Relaxed structures from a DFT study of an O vacancy near the interface of SiO2 on 4H-SiC(11-20)

They can include metastable forms and reference structures, such as a clean host or a free molecule. Learned potentials proposed many of the starting structures, and made any amorphous part.

A periodic cell (C80H4O56Si106, charge -2), relaxed in r2SCAN:
246
Lattice="10.6618 0 0 0 10.0772 0 0.455 0.5969 26.1351" pbc="T T T"
C 8.103 2.116 0.518
Si 2.802 0.156 0.635
C 2.827 2.08 0.596
C 6.405 9.53 0.606
Si 8.115 0.209 0.715
Si 4.572 5.19 0.731
C 4.542 7.075 0.659
C 10.04 7.226 0.73
Si 6.33 7.635 0.669
C 1.081 9.516 0.746
Si 1.028 2.64 0.799
Si 6.327 2.723 0.778
C 0.933 4.534 0.782
C 6.337 4.595 0.818
Si 9.92 5.354 0.793
Si 1.167 7.671 0.892
Si 9.025 2.729 2.145
Si 5.443 0.133 2.157
Si 0.132 0.172 2.224
Si 3.699 2.668 2.201
C 3.682 4.551 2.242
C 7.261 7.108 2.213
Si 9.034 7.773 2.237
C 3.671 9.613 2.192
C 9.012 9.659 2.222
C 5.464 2.031 2.26
C 0.122 2.053 2.272
C 9.028 4.619 2.266
Si 1.908 5.164 2.299
Si 7.25 5.227 2.315
Si 3.72 7.72 2.261
C 1.972 7.033 2.371
Si 2.798 0.161 3.745
C 2.799 2.054 3.749
C 8.139 2.085 3.721
C 6.351 9.618 3.725
Si 8.121 0.193 3.77
Si 1.017 2.676 3.807
Si 6.356 2.679 3.788
C 1.014 4.557 3.822
C 6.351 4.571 3.811
Si 4.577 5.2 3.789
Si 9.906 5.212 3.811
C 4.598 7.096 3.779
C 9.9 7.112 3.779
Si 1.023 7.721 3.833
Si 6.365 7.739 3.756
C 1.023 9.607 3.759
Si 0.132 0.152 5.311
Si 5.469 0.168 5.294
C 0.132 2.049 5.332
C 5.469 2.058 5.318
Si 3.692 2.678 5.301
Si 9.02 2.688 5.3
C 3.691 4.567 5.319
C 9.016 4.576 5.332
Si 1.915 5.201 5.345
Si 7.238 5.207 5.338
C 1.91 7.092 5.348
C 7.237 7.104 5.306
Si 3.686 7.723 5.312
Si 9.013 7.735 5.319
C 3.686 9.61 5.295
C 9.013 9.62 5.3
Si 2.802 0.161 6.847
Si 8.123 0.161 6.839
C 2.8 2.055 6.841
C 8.128 2.057 6.843
C 4.571 7.096 6.842
Si 6.349 7.727 6.848
C 6.349 9.61 6.835
Si 1.022 2.68 6.87
Si 6.352 2.68 6.861
C 1.027 4.568 6.873
C 6.352 4.569 6.87
Si 4.576 5.202 6.857
Si 9.912 5.203 6.863
C 9.899 7.099 6.856
Si 1.015 7.725 6.865
C 1.019 9.609 6.856
C 5.461 2.05 8.4
C 10.791 2.057 8.412
Si 3.683 2.675 8.385
Si 9.016 2.681 8.388
C 3.689 4.564 8.396
C 9.025 4.569 8.392
Si 1.914 5.199 8.406
Si 7.247 5.201 8.4
C 1.905 7.095 8.401
C 7.237 7.095 8.382
Si 3.686 7.722 8.38
Si 9.011 7.724 8.389
C 3.683 9.605 8.385
C 9.012 9.611 8.391
Si 5.457 10.23 8.38
Si 10.792 10.243 8.402
C 2.788 2.043 9.916
C 8.122 2.055 9.933
Si 6.345 2.676 9.941
C 6.364 4.564 9.937
Si 4.585 5.192 9.928
Si 9.913 5.201 9.921
C 4.579 7.085 9.905
C 9.911 7.095 9.926
Si 1.025 7.721 9.935
Si 6.353 7.721 9.911
C 1.012 9.609 9.942
C 6.342 9.608 9.932
Si 2.79 10.225 9.922
Si 8.125 10.237 9.929
Si 1.015 2.678 9.955
C 1.028 4.565 9.951
Si 3.669 2.666 11.441
C 7.27 7.091 11.443
Si 3.692 7.704 11.427
C 5.444 2.053 11.492
C 10.774 2.065 11.521
Si 9.003 2.677 11.471
C 3.695 4.549 11.467
C 9.035 4.565 11.457
Si 1.928 5.199 11.485
Si 7.257 5.195 11.46
C 1.917 7.091 11.468
Si 9.04 7.728 11.465
C 3.674 9.591 11.475
C 9.005 9.61 11.47
Si 5.44 10.24 11.474
Si 10.778 10.244 11.479
C 2.733 2.022 12.929
C 4.644 7.024 12.902
C 8.077 2.019 13.009
Si 6.325 2.668 13.046
C 6.373 4.552 13.023
Si 4.593 5.148 13.002
Si 9.951 5.218 12.964
C 9.945 7.1 13.015
Si 1.062 7.735 13.011
Si 6.385 7.726 12.951
C 0.995 9.61 13.03
C 6.31 9.609 13.007
Si 2.767 10.222 13.007
Si 8.085 10.196 13.005
Si 1.012 2.71 13.071
C 1.081 4.607 13.065
Si 3.564 2.581 14.448
Si 8.961 2.718 14.441
C 9.029 4.595 14.447
Si 3.849 7.667 14.392
Si 7.282 5.279 14.489
C 7.253 7.137 14.507
C 2.068 7.192 14.533
Si 9.017 7.667 14.548
C 3.716 9.509 14.499
C 8.988 9.533 14.503
Si 10.697 10.2 14.537
C 5.35 2.02 14.575
C 10.712 2.023 14.608
C 3.727 4.485 14.599
Si 1.992 5.312 14.602
Si 5.444 10.206 14.582
H 8.499 9.916 15.406
H 2.868 2.082 15.65
O 4.745 7.233 15.735
O 3.067 9.444 15.844
O 5.464 2.676 15.904
O 6.445 4.984 15.871
O 0.978 5.052 15.857
Si 10.002 5.22 15.934
O 9.677 6.855 15.881
O 0.562 9.441 15.897
O 6.184 9.442 15.854
O 0.35 2.432 16.009
O 8.462 2.439 16.009
Si 4.99 4.269 15.986
Si 6.278 7.795 15.959
Si 1.786 8.379 15.96
Si 9.722 3.082 16.866
O 1.678 7.551 17.342
O 4.362 4.613 17.433
O 6.903 7.454 17.432
O 9.7 2.622 18.389
Si 1.746 7.748 18.932
Si 7.145 8.117 18.893
O 8.601 8.844 18.93
Si 4.562 4.257 18.98
O 5.852 9.072 19.144
O 3.322 8.001 19.223
O 4.008 2.785 19.273
O 0.64 8.873 19.314
O 6.13 4.296 19.355
O 3.66 10.408 19.619
O 1.416 6.436 19.839
Si 9.334 2.249 19.904
O 3.765 5.285 19.917
Si 4.4 9.018 19.852
Si 9.843 9.241 19.913
O 7.18 7.081 20.127
O 9.75 0.737 20.169
Si 3.292 1.737 20.241
O 7.771 2.455 20.221
O 1.704 2.018 20.268
Si 6.863 3.703 20.673
Si 2.488 5.687 20.812
O 10.163 3.208 20.898
O 7.738 4.881 21.326
Si 1.015 2.972 21.379
O 1.773 4.396 21.447
O 9.732 8.555 21.363
O 4.601 8.657 21.413
Si 7.187 6.372 21.581
O 3.728 1.773 21.79
O 5.773 3.287 21.763
O 3.038 6.619 22.019
O 5.68 6.385 22.179
Si 4.422 7.385 22.399
Si 4.992 2.219 22.676
O 8.166 7.038 22.672
O 1.068 2.271 22.841
Si 9.006 8.41 22.794
O 5.918 0.95 22.961
O 7.987 9.61 23.105
Si 7.2 0.689 23.921
O 8.087 2.051 23.91
O 4.407 7.906 23.914
O 10.141 8.309 23.942
O 4.514 2.895 24.041
O 10.059 3.763 24.049
Si 0.873 3.127 24.205
O 2.229 4.029 24.359
O 7.606 4.576 24.425
Si 8.653 3.314 24.759
Si 3.641 3.666 25.151
Si 3.957 8.352 25.398
Si 10.299 8.985 25.406
O 6.478 10.489 25.359
O 4.328 5.097 25.529
Si 7.767 5.796 25.52
O 7.439 7.416 25.458
O 0.966 9.953 25.508
O 3.866 9.99 25.478
O 9.139 10.118 25.51
O 0.764 2.451 25.666
H 6.017 2.9 25.737
O 9.38 5.647 25.682
O 2.466 7.74 25.7
H 1.919 5.528 26.052

A periodic cell (C80H4O56Si106, charge +2), relaxed in r2SCAN:
246
Lattice="10.6618 0 0 0 10.0772 0 0.455 0.5969 26.1351" pbc="T T T"
C 8.096 2.125 0.529
Si 2.809 0.167 0.637
C 2.824 2.092 0.596
C 10.036 7.243 0.648
C 6.418 9.525 0.63
Si 8.118 0.221 0.712
C 4.551 7.091 0.67
Si 6.344 7.627 0.658
Si 1.018 2.644 0.797
Si 6.322 2.726 0.788
C 0.93 4.538 0.795
C 6.325 4.598 0.831
Si 4.564 5.208 0.75
Si 9.92 5.361 0.777
C 1.09 9.527 0.762
Si 1.165 7.676 0.862
Si 9.018 2.73 2.148
Si 5.448 0.143 2.183
Si 0.125 0.169 2.234
Si 3.695 2.668 2.205
C 7.266 7.104 2.218
Si 9.043 7.771 2.197
C 3.673 9.616 2.212
C 9.012 9.656 2.225
C 5.459 2.031 2.276
C 0.116 2.053 2.282
C 3.678 4.552 2.264
C 9.025 4.624 2.273
Si 1.904 5.163 2.306
Si 7.245 5.22 2.321
Si 3.71 7.713 2.259
C 1.966 7.035 2.36
C 8.132 2.074 3.737
C 6.355 9.6 3.742
Si 2.796 0.154 3.763
Si 8.126 0.179 3.765
C 2.79 2.046 3.76
Si 1.008 2.667 3.816
Si 6.349 2.667 3.8
C 1.01 4.549 3.838
C 6.344 4.558 3.83
Si 4.571 5.185 3.803
Si 9.905 5.201 3.816
C 4.602 7.085 3.786
C 9.907 7.103 3.768
Si 1.028 7.706 3.825
Si 6.374 7.717 3.77
C 1.022 9.596 3.778
Si 0.128 0.141 5.323
Si 5.46 0.14 5.3
C 5.461 2.033 5.337
Si 3.681 2.657 5.312
Si 9.013 2.667 5.312
C 3.681 4.546 5.342
C 7.245 7.078 5.321
Si 3.691 7.698 5.321
Si 9.016 7.708 5.314
C 3.683 9.587 5.311
C 9.009 9.599 5.313
C 0.125 2.033 5.351
C 9.013 4.555 5.352
Si 1.906 5.177 5.359
Si 7.236 5.182 5.353
C 1.912 7.073 5.359
C 2.791 2.023 6.861
C 8.123 2.029 6.87
Si 1.013 2.647 6.888
Si 6.345 2.648 6.876
C 1.015 4.535 6.903
C 6.347 4.537 6.893
Si 4.571 5.167 6.875
Si 9.902 5.171 6.884
C 4.575 7.062 6.863
C 9.903 7.067 6.867
Si 1.019 7.689 6.882
Si 6.35 7.689 6.854
C 1.013 9.577 6.873
C 6.345 9.577 6.853
Si 2.792 10.206 6.853
Si 8.121 10.211 6.855
C 5.455 2.013 8.425
C 10.783 2.013 8.445
Si 3.676 2.633 8.399
Si 9.008 2.637 8.42
C 3.68 4.522 8.423
C 9.012 4.526 8.434
Si 1.906 5.155 8.431
Si 7.236 5.159 8.42
C 1.906 7.051 8.427
C 7.239 7.053 8.401
Si 3.684 7.674 8.393
Si 9.012 7.679 8.399
C 3.675 9.562 8.402
C 9.005 9.568 8.406
Si 5.453 10.195 8.393
Si 10.783 10.196 8.411
C 2.783 1.994 9.942
C 4.576 7.034 9.928
Si 6.35 7.667 9.926
C 6.335 9.555 9.944
Si 2.781 10.179 9.937
Si 8.112 10.183 9.939
C 8.117 2.002 9.983
Si 1.009 2.622 9.987
Si 6.338 2.625 9.966
C 1.017 4.51 9.993
C 6.35 4.513 9.973
Si 4.572 5.141 9.951
Si 9.907 5.145 9.958
C 9.908 7.039 9.951
Si 1.019 7.665 9.955
C 1.001 9.557 9.965
Si 3.689 7.64 11.449
C 5.447 1.995 11.524
Si 3.665 2.602 11.467
Si 8.996 2.607 11.528
C 3.684 4.484 11.504
C 9.014 4.495 11.524
Si 1.921 5.131 11.517
Si 7.235 5.137 11.499
C 1.912 7.021 11.502
C 7.261 7.031 11.468
Si 9.027 7.659 11.473
C 3.664 9.529 11.485
C 8.992 9.547 11.491
Si 5.43 10.18 11.472
Si 10.77 10.175 11.501
C 10.766 2 11.578
C 4.626 6.956 12.932
C 2.731 1.944 12.96
Si 4.582 5.081 13.034
Si 9.944 5.13 13.002
C 9.93 7.009 13.047
Si 1.06 7.641 13.045
Si 6.357 7.664 12.961
C 0.987 9.513 13.043
C 6.284 9.553 13.014
Si 2.752 10.141 13.014
Si 8.06 10.15 13.011
C 8.096 1.971 13.112
Si 1.024 2.62 13.119
Si 6.325 2.605 13.082
C 1.063 4.524 13.133
C 6.368 4.49 13.073
Si 3.828 7.591 14.425
Si 3.563 2.501 14.477
C 7.239 7.077 14.518
Si 8.969 7.652 14.51
C 3.686 9.431 14.515
C 8.966 9.479 14.488
Si 10.695 10.078 14.53
C 5.346 1.96 14.6
Si 8.993 2.557 14.615
C 3.716 4.404 14.632
C 8.981 4.458 14.639
Si 7.232 5.226 14.553
C 2.041 7.089 14.599
Si 5.416 10.145 14.594
C 10.748 1.887 14.685
Si 2.006 5.214 14.664
H 8.461 9.827 15.395
H 2.886 2.002 15.69
Si 10.074 5.35 15.742
O 4.729 7.182 15.759
O 3.014 9.396 15.843
O 6.18 9.401 15.846
O 5.516 2.626 15.904
O 0.92 4.89 15.944
O 6.415 4.954 15.933
O 9.712 6.895 15.869
O 0.513 9.339 15.914
Si 4.978 4.201 16.024
Si 6.256 7.756 15.96
Si 1.764 8.302 16.017
O 8.561 2.031 16.178
O 0.452 2.116 16.162
Si 9.838 2.124 17.171
O 4.315 4.578 17.425
O 1.609 7.499 17.412
O 6.917 7.453 17.4
O 9.737 3.445 18.136
O 9.743 1.189 18.777
Si 7.098 8.23 18.808
O 8.541 9.012 18.762
Si 4.479 4.302 18.994
Si 1.726 7.88 18.983
O 5.809 9.184 19.044
O 3.317 8.103 19.152
O 0.616 9.089 19.174
O 4.205 2.745 19.252
O 5.979 4.611 19.495
Si 9.808 9.623 19.54
Si 9.319 2.714 19.558
O 3.406 5.19 19.767
Si 4.402 9.074 19.85
O 3.602 10.445 19.786
O 7.769 2.747 19.897
O 7.167 7.191 20.006
O 1.365 6.749 20.089
O 1.78 2.217 20.213
Si 3.357 1.847 20.268
Si 6.88 3.912 20.644
O 10.15 3.048 20.843
Si 2.411 5.767 20.888
O 9.61 9.635 21.144
O 7.875 5.036 21.232
Si 1.022 3.038 21.387
O 4.68 8.626 21.365
O 1.542 4.559 21.515
Si 7.412 6.57 21.472
O 3.748 2.053 21.806
O 5.99 3.312 21.81
O 3.302 6.492 22.025
O 8.637 7.361 22.154
O 6.013 6.592 22.294
Si 4.602 7.399 22.417
Si 9.119 8.851 22.553
Si 5.048 2.354 22.703
O 1.066 2.295 22.817
O 5.816 0.993 23.023
O 7.857 9.634 23.135
O 10.261 8.694 23.703
O 8.026 2.068 23.934
O 4.462 7.948 23.914
Si 7.112 0.729 23.959
O 10.035 3.746 24.022
O 4.591 3.062 24.051
Si 0.859 3.137 24.2
O 2.219 4.032 24.357
O 7.593 4.597 24.417
Si 8.634 3.328 24.757
Si 3.632 3.716 25.159
Si 10.333 9.074 25.299
Si 3.976 8.37 25.391
O 6.443 10.504 25.416
Si 7.758 5.793 25.529
O 7.448 7.413 25.451
O 0.994 10.022 25.526
O 3.878 10.007 25.494
O 9.141 10.154 25.502
O 4.279 5.152 25.568
O 0.742 2.473 25.667
O 9.371 5.619 25.687
O 2.48 7.762 25.678
H 6.004 2.896 25.759
H 1.923 5.534 26.068

A periodic cell (C80H4O56Si106, charge +2), relaxed in r2SCAN:
246
Lattice="10.6618 0 0 0 10.0772 0 0.455 0.5969 26.1351" pbc="T T T"
C 2.857 2.076 0.543
C 8.11 2.106 0.521
Si 2.816 0.151 0.6
C 6.426 9.512 0.641
Si 8.124 0.206 0.719
Si 1.044 2.63 0.742
Si 4.577 5.192 0.723
C 4.56 7.078 0.666
C 10.057 7.215 0.747
Si 6.351 7.617 0.669
C 1.095 9.51 0.745
Si 6.338 2.719 0.77
C 0.944 4.525 0.765
C 6.341 4.59 0.818
Si 9.929 5.346 0.78
Si 1.184 7.665 0.88
Si 9.034 2.725 2.127
Si 5.453 0.145 2.169
Si 0.136 0.168 2.215
C 0.137 2.053 2.244
Si 3.71 2.665 2.167
C 3.69 4.548 2.241
C 7.277 7.101 2.23
Si 3.723 7.712 2.249
Si 9.053 7.766 2.235
C 3.678 9.616 2.191
C 9.024 9.654 2.232
C 5.471 2.033 2.262
C 9.035 4.615 2.269
Si 1.917 5.159 2.28
Si 7.256 5.218 2.307
C 1.987 7.03 2.372
Si 2.804 0.166 3.738
C 2.801 2.058 3.732
C 8.143 2.085 3.722
C 6.362 9.613 3.735
Si 8.133 0.193 3.755
Si 1.02 2.678 3.78
Si 6.359 2.68 3.78
C 1.021 4.559 3.819
C 6.353 4.569 3.819
Si 4.581 5.197 3.78
Si 9.914 5.21 3.805
C 4.613 7.097 3.782
C 9.918 7.111 3.792
Si 1.038 7.716 3.819
Si 6.382 7.729 3.765
C 1.032 9.606 3.764
Si 0.135 0.166 5.3
Si 5.466 0.166 5.282
C 0.133 2.057 5.322
C 5.468 2.058 5.32
Si 3.69 2.682 5.282
Si 9.022 2.691 5.288
C 3.689 4.572 5.324
C 9.02 4.578 5.342
Si 1.915 5.202 5.335
Si 7.244 5.207 5.337
C 7.252 7.102 5.321
Si 3.699 7.723 5.306
Si 9.023 7.732 5.315
C 3.69 9.612 5.294
C 9.016 9.623 5.305
C 1.921 7.097 5.356
Si 2.798 0.167 6.827
Si 8.126 0.172 6.834
C 2.798 2.062 6.835
C 8.128 2.066 6.848
Si 1.02 2.685 6.85
Si 6.354 7.727 6.843
C 6.35 9.615 6.841
Si 6.351 2.687 6.852
C 1.021 4.574 6.883
C 6.352 4.576 6.88
Si 4.577 5.206 6.854
Si 9.909 5.209 6.866
C 4.58 7.1 6.856
C 9.91 7.104 6.866
Si 1.025 7.726 6.867
C 1.02 9.614 6.856
C 5.46 2.065 8.404
C 10.789 2.065 8.404
Si 3.683 2.687 8.368
Si 9.013 2.688 8.388
C 3.686 4.575 8.406
C 9.015 4.576 8.419
Si 1.911 5.208 8.407
Si 7.239 5.21 8.403
C 1.91 7.103 8.418
C 7.241 7.104 8.397
Si 3.687 7.726 8.378
Si 9.014 7.729 8.383
C 3.68 9.614 8.382
C 9.01 9.618 8.387
Si 5.457 10.247 8.372
Si 10.786 10.249 8.38
C 2.789 2.062 9.914
Si 1.014 2.69 9.929
Si 6.344 2.689 9.938
Si 4.575 5.208 9.932
Si 9.908 5.209 9.937
C 4.575 7.1 9.925
C 9.905 7.102 9.939
Si 1.018 7.729 9.935
Si 6.348 7.731 9.915
C 1.007 9.619 9.943
C 6.337 9.619 9.931
Si 2.787 10.246 9.904
Si 8.113 10.248 9.906
C 8.119 2.065 9.951
C 1.02 4.579 9.972
C 6.352 4.578 9.96
Si 3.682 2.687 11.43
Si 3.686 7.72 11.441
Si 9.016 7.731 11.448
C 5.456 2.073 11.498
C 10.772 2.082 11.499
Si 8.995 2.681 11.488
C 3.687 4.57 11.489
C 9.008 4.568 11.507
Si 1.925 5.221 11.491
Si 7.227 5.213 11.488
C 1.911 7.106 11.49
C 7.245 7.108 11.471
C 3.667 9.607 11.454
C 8.991 9.623 11.461
Si 5.431 10.258 11.452
Si 10.767 10.259 11.454
C 2.751 2.042 12.92
Si 1.051 2.737 12.987
Si 4.567 5.175 13.031
Si 9.938 5.211 12.977
C 4.589 7.059 12.962
C 9.921 7.087 13.016
Si 1.05 7.726 13.024
Si 6.335 7.75 12.97
C 1.007 9.595 13.024
C 6.265 9.638 13.014
Si 2.772 10.243 12.966
Si 8.041 10.237 12.964
C 8.097 2.056 13.072
Si 6.328 2.692 13.057
C 1.067 4.636 13.109
C 6.357 4.58 13.067
C 8.972 9.552 14.419
Si 10.652 10.261 14.385
C 10.795 2.063 14.46
Si 3.567 2.605 14.452
C 7.221 7.173 14.525
Si 3.8 7.715 14.468
Si 8.951 7.735 14.459
C 3.658 9.561 14.502
C 5.356 2.06 14.58
Si 9.028 2.645 14.561
C 3.698 4.513 14.627
Si 7.209 5.319 14.556
C 1.98 7.254 14.635
Si 5.416 10.243 14.614
C 8.959 4.547 14.65
Si 1.985 5.329 14.674
H 8.451 9.894 15.315
H 2.949 2.096 15.68
Si 10.061 5.472 15.714
O 2.827 9.672 15.737
O 0.627 2.383 15.844
O 9.727 7.03 15.821
O 4.705 7.331 15.807
O 5.55 2.74 15.866
O 6.373 5.083 15.931
O 6.187 9.486 15.86
O 8.806 1.869 16.045
Si 4.956 4.294 16.032
O 0.907 5.047 15.961
Si 6.269 7.838 16.017
Si 1.651 8.56 16.032
O 0.323 9.932 16.083
Si 10.257 1.485 16.735
O 4.262 4.633 17.423
O 6.986 7.463 17.42
O 1.468 7.81 17.414
O 10.148 1.727 18.28
Si 7.174 8.076 18.935
Si 4.5 4.37 19
Si 1.662 7.939 19.042
O 8.609 8.852 18.969
O 5.853 8.981 19.105
O 3.228 8.249 19.189
O 3.88 2.949 19.335
O 6.077 4.381 19.3
O 0.572 9.056 19.454
O 7.931 2.642 19.64
O 3.984 0.487 19.71
Si 9.43 2.081 19.745
O 3.743 5.5 19.841
O 1.377 6.58 19.872
Si 4.445 9.058 19.885
Si 9.747 9.236 20.087
O 7.22 7.043 20.157
Si 3.353 1.801 20.313
O 1.743 1.868 20.285
O 9.488 0.687 20.518
O 10.261 3.198 20.538
Si 6.965 3.667 20.457
Si 2.457 5.754 20.79
Si 1.028 2.954 21.256
O 1.789 4.38 21.278
O 7.765 4.81 21.259
O 9.66 8.394 21.433
O 4.621 8.58 21.406
O 6.022 2.969 21.541
Si 7.178 6.276 21.593
O 3.72 1.937 21.87
O 5.648 6.272 22.141
O 3.004 6.601 22.055
Si 4.428 7.315 22.404
Si 5.096 2.24 22.648
O 0.969 2.325 22.742
O 8.095 6.928 22.751
Si 8.936 8.304 22.877
O 5.851 0.891 23.054
O 7.927 9.519 23.174
O 8.066 2 23.93
O 4.451 7.856 23.916
Si 7.17 0.639 23.96
O 4.699 3.093 23.953
O 10.04 3.762 24.045
O 10.108 8.244 23.989
Si 0.865 3.131 24.145
O 2.264 3.977 24.285
O 7.595 4.545 24.436
Si 8.644 3.282 24.744
Si 3.693 3.685 25.074
Si 3.978 8.334 25.38
Si 10.3 8.966 25.417
O 6.467 10.472 25.423
O 4.305 5.127 25.537
Si 7.773 5.781 25.507
O 7.456 7.408 25.471
O 0.968 9.941 25.522
O 3.88 9.973 25.465
O 9.146 10.102 25.53
O 0.78 2.446 25.613
H 6.016 2.873 25.749
O 9.383 5.64 25.682
O 2.486 7.731 25.7
H 1.928 5.528 26.035

A periodic cell (C80H4O56Si106, charge +1, net moment 1 μB), relaxed in r2SCAN:
246
Lattice="10.6618 0 0 0 10.0772 0 0.455 0.5969 26.1351" pbc="T T T"
C 2.857 2.075 0.541
C 8.11 2.105 0.521
Si 2.817 0.149 0.6
C 6.425 9.511 0.642
Si 8.124 0.204 0.721
Si 1.044 2.628 0.74
Si 4.577 5.191 0.724
C 4.56 7.076 0.666
C 10.057 7.213 0.745
Si 6.351 7.616 0.671
C 1.094 9.508 0.744
Si 6.338 2.718 0.771
C 0.943 4.523 0.764
C 6.341 4.589 0.817
Si 9.928 5.344 0.78
Si 1.183 7.663 0.881
Si 9.033 2.724 2.129
Si 5.453 0.144 2.172
Si 0.136 0.167 2.216
C 0.137 2.052 2.241
Si 3.709 2.663 2.169
C 3.69 4.547 2.24
C 7.277 7.1 2.229
Si 9.053 7.765 2.237
C 3.677 9.615 2.189
C 9.024 9.653 2.232
C 5.47 2.032 2.261
C 9.035 4.614 2.268
Si 1.917 5.157 2.281
Si 7.255 5.217 2.309
Si 3.722 7.711 2.25
C 1.986 7.029 2.37
Si 2.804 0.165 3.74
C 2.8 2.057 3.729
C 8.143 2.085 3.72
C 6.361 9.611 3.733
Si 8.133 0.191 3.758
Si 1.019 2.677 3.781
Si 6.358 2.679 3.782
C 1.02 4.558 3.816
C 6.353 4.568 3.818
Si 4.581 5.195 3.783
Si 9.914 5.208 3.807
C 4.613 7.096 3.78
C 9.918 7.11 3.79
Si 1.038 7.715 3.821
Si 6.382 7.728 3.768
C 1.031 9.605 3.762
Si 0.135 0.165 5.303
Si 5.466 0.165 5.286
C 0.133 2.057 5.319
C 5.468 2.058 5.318
Si 3.689 2.681 5.285
Si 9.021 2.691 5.291
C 3.689 4.571 5.322
C 9.02 4.577 5.339
Si 1.914 5.2 5.338
Si 7.243 5.206 5.34
C 7.252 7.102 5.319
Si 3.699 7.722 5.31
Si 9.023 7.731 5.318
C 3.689 9.611 5.291
C 9.015 9.622 5.303
C 1.921 7.096 5.353
Si 2.798 0.167 6.83
Si 8.126 0.172 6.838
C 2.797 2.062 6.832
C 8.128 2.066 6.845
Si 6.355 7.727 6.847
C 6.35 9.615 6.839
Si 1.019 2.685 6.853
Si 6.35 2.686 6.856
C 1.021 4.574 6.88
C 6.352 4.575 6.877
Si 4.577 5.205 6.858
Si 9.908 5.208 6.871
C 4.58 7.1 6.853
C 9.91 7.104 6.862
Si 1.025 7.725 6.871
C 1.02 9.614 6.853
C 5.46 2.065 8.401
C 10.788 2.065 8.4
Si 3.682 2.687 8.372
Si 9.012 2.69 8.393
C 3.685 4.576 8.403
C 9.016 4.578 8.415
Si 1.909 5.208 8.412
Si 7.24 5.209 8.408
C 1.91 7.103 8.413
C 7.241 7.104 8.394
Si 3.687 7.725 8.382
Si 9.016 7.728 8.389
C 3.68 9.614 8.379
C 9.009 9.618 8.384
Si 5.457 10.247 8.377
Si 10.785 10.249 8.384
C 2.789 2.063 9.909
C 8.119 2.067 9.947
Si 1.012 2.693 9.933
Si 6.345 2.691 9.942
Si 4.575 5.208 9.938
Si 9.904 5.207 9.95
C 4.576 7.101 9.921
C 9.905 7.103 9.933
Si 1.017 7.727 9.939
Si 6.35 7.73 9.921
C 1.006 9.619 9.938
C 6.337 9.619 9.928
Si 2.786 10.247 9.908
Si 8.113 10.249 9.912
C 1.02 4.58 9.965
C 6.352 4.579 9.956
Si 3.682 2.69 11.433
Si 3.686 7.719 11.444
C 5.456 2.074 11.495
C 10.771 2.083 11.492
Si 8.995 2.692 11.493
C 3.685 4.572 11.485
C 9.015 4.575 11.507
Si 1.916 5.219 11.499
Si 7.235 5.21 11.493
C 1.913 7.107 11.483
C 7.246 7.109 11.466
Si 9.022 7.727 11.457
C 3.666 9.608 11.451
C 8.99 9.623 11.456
Si 5.431 10.259 11.457
Si 10.764 10.261 11.456
C 2.75 2.043 12.914
Si 1.048 2.748 12.986
Si 4.567 5.175 13.036
Si 9.917 5.203 13.04
C 4.593 7.061 12.957
C 9.922 7.087 12.999
Si 1.04 7.721 13.022
Si 6.345 7.746 12.976
C 1.004 9.597 13.016
C 6.265 9.638 13.011
Si 2.768 10.245 12.966
Si 8.045 10.239 12.97
C 8.101 2.059 13.069
Si 6.335 2.697 13.059
C 1.062 4.637 13.094
C 6.356 4.583 13.062
Si 3.566 2.614 14.446
C 8.972 9.542 14.411
Si 10.642 10.265 14.377
C 10.791 2.066 14.453
C 7.235 7.169 14.519
Si 3.793 7.712 14.462
Si 8.99 7.706 14.482
C 3.655 9.561 14.5
C 5.354 2.062 14.576
Si 9.03 2.698 14.559
C 3.687 4.521 14.618
C 8.992 4.582 14.637
Si 7.247 5.307 14.553
C 1.98 7.258 14.62
Si 5.413 10.243 14.613
Si 1.934 5.329 14.683
H 8.459 9.889 15.309
H 2.945 2.093 15.668
O 2.817 9.662 15.733
O 0.636 2.378 15.835
O 9.768 7.047 15.797
O 4.707 7.329 15.797
O 5.535 2.743 15.867
O 0.912 5.048 15.937
O 6.374 5.084 15.916
O 6.184 9.481 15.856
O 8.803 1.886 16.037
Si 4.955 4.306 16.01
Si 6.275 7.829 15.997
Si 1.629 8.549 16.009
Si 9.973 5.41 16.06
O 0.319 9.932 16.073
Si 10.25 1.498 16.715
O 4.274 4.641 17.416
O 6.969 7.462 17.419
O 1.479 7.822 17.411
O 10.147 1.709 18.271
Si 7.175 8.072 18.922
Si 4.506 4.373 18.984
Si 1.665 7.94 19.028
O 8.609 8.849 18.969
O 5.862 8.987 19.12
O 3.232 8.246 19.201
O 3.891 2.949 19.328
O 6.078 4.388 19.308
O 0.578 9.056 19.461
O 7.93 2.636 19.64
O 3.987 0.486 19.723
Si 9.432 2.079 19.723
O 3.746 5.493 19.84
O 1.381 6.586 19.871
Si 4.45 9.056 19.887
Si 9.75 9.239 20.077
O 7.218 7.045 20.155
Si 3.359 1.807 20.306
O 1.749 1.872 20.282
O 9.489 0.689 20.512
O 10.259 3.194 20.529
Si 6.973 3.668 20.451
Si 2.457 5.755 20.78
Si 1.025 2.958 21.245
O 1.784 4.385 21.278
O 7.77 4.81 21.262
O 9.659 8.403 21.432
O 4.625 8.58 21.413
O 6.037 2.97 21.546
Si 7.181 6.277 21.585
O 3.723 1.954 21.866
O 5.653 6.27 22.144
O 3.008 6.595 22.053
Si 4.43 7.311 22.4
Si 5.1 2.247 22.642
O 0.967 2.33 22.735
O 8.096 6.929 22.748
Si 8.934 8.306 22.87
O 5.846 0.894 23.057
O 7.923 9.518 23.178
O 8.065 1.998 23.932
O 4.45 7.849 23.917
Si 7.165 0.639 23.959
O 4.702 3.096 23.953
O 10.039 3.761 24.047
O 10.104 8.245 23.987
Si 0.866 3.131 24.138
O 2.265 3.978 24.283
O 7.596 4.544 24.437
Si 8.644 3.28 24.745
Si 3.694 3.684 25.073
Si 3.978 8.33 25.379
Si 10.299 8.964 25.416
O 6.465 10.471 25.423
O 4.304 5.126 25.538
Si 7.773 5.78 25.507
O 7.455 7.408 25.471
O 0.967 9.939 25.52
O 3.879 9.97 25.464
O 9.146 10.101 25.531
O 0.783 2.444 25.607
H 6.018 2.874 25.748
O 9.383 5.641 25.68
O 2.485 7.729 25.7
H 1.928 5.527 26.034
